Relaxed point defects in Hg2Cd2ZnTe5 (I-4m2)

Each is one defect in a periodic cell, named by the atoms that it adds and removes. Nearby atoms may have rearranged, and its site needn't be the most stable one. Unless it was free, the lattice is the bulk crystal's, which may come from another functional.

One interstitial N atom (Cd16Hg16NTe40Zn8, net moment 1 μB), relaxed in r2SCAN+rVV10 with the lattice free:
81
Lattice="-9.0913 -0.0777 -0.0271 -0.0777 -9.0721 -0.0036 0.0958 0.0131 32.3399" pbc="T T T"
Zn -4.605 -4.595 -0.015
Zn -4.57 -0.057 -0.015
Zn -0.037 -0.025 -0.002
Te -4.629 -6.864 1.398
Te -0.083 -6.82 1.394
Te -4.582 -2.325 1.399
Te -0.054 -2.286 1.422
Cd -6.913 -6.917 3.05
Cd -2.347 -6.806 3.058
Cd -6.859 -2.322 3.052
Cd -2.326 -2.321 3.095
Te -2.35 -9.087 4.703
Te -6.98 -4.621 4.67
Te -6.861 -0.083 4.744
Te -2.446 -4.579 4.764
Hg -4.623 -9.053 6.349
Hg -4.798 -4.656 6.405
Hg -0.164 -4.561 6.388
Hg -0.071 -0.063 6.457
Te -9.088 -6.903 8.042
Te -4.532 -2.318 7.961
Te -4.675 -6.87 8.115
Te -9.086 -2.404 8.069
Hg -2.282 -6.892 9.632
Hg -6.71 -2.021 9.641
Hg -2.297 -2.501 9.691
Hg -6.899 -6.908 9.904
Te -6.662 -4.448 11.25
Te -2.678 -0.122 11.228
Te -2.224 -4.677 11.453
Te -7.229 -0.071 11.535
Cd -8.944 -4.308 12.843
Cd -4.933 -9.063 13.048
Cd -4.535 -4.574 13.09
Cd -0.727 -0.048 13.152
Te -8.213 -6.708 14.293
N -0.923 -7.459 14.609
Te -4.492 -2.274 14.723
Te -4.523 -6.845 14.758
Te -9.056 -2.289 14.766
Zn -2.18 -7.082 16.016
Zn -6.727 -2.209 16.149
Zn -2.234 -2.395 16.196
Zn -6.631 -6.629 16.384
Te -2.128 -4.747 17.45
Te -6.844 -9.014 17.581
Te -2.225 -0.137 17.623
Te -6.694 -4.387 17.717
Cd -9.067 -4.605 19.238
Cd -4.314 -4.587 19.232
Cd -4.509 -0.046 19.274
Cd 0.051 -0.003 19.28
Te -9.05 -6.876 20.895
Te -4.522 -6.837 20.908
Te -9.042 -2.347 20.911
Te -4.397 -2.326 20.912
Hg -6.717 -2.419 22.494
Hg -6.794 -6.871 22.604
Hg -2.247 -6.816 22.56
Hg -2.187 -2.216 22.674
Te -2.225 -4.55 24.248
Te -6.708 -0.122 24.189
Te -2.249 -9.032 24.3
Te -6.775 -4.607 24.258
Hg -4.491 -4.579 25.911
Hg 0.022 -4.54 25.935
Hg -8.942 -0.082 25.888
Hg -4.491 -0.033 25.915
Te -9.052 -6.892 27.571
Te -4.528 -6.844 27.59
Te -9.026 -2.345 27.571
Te -4.483 -2.308 27.582
Cd -2.247 -6.833 29.235
Cd -6.757 -2.329 29.231
Cd -2.216 -2.291 29.244
Cd -6.798 -6.862 29.25
Te -6.778 -4.59 30.909
Te -2.235 -4.563 30.91
Te -6.747 -0.066 30.912
Te -2.203 -0.025 30.913
Zn 0.034 -4.532 32.333
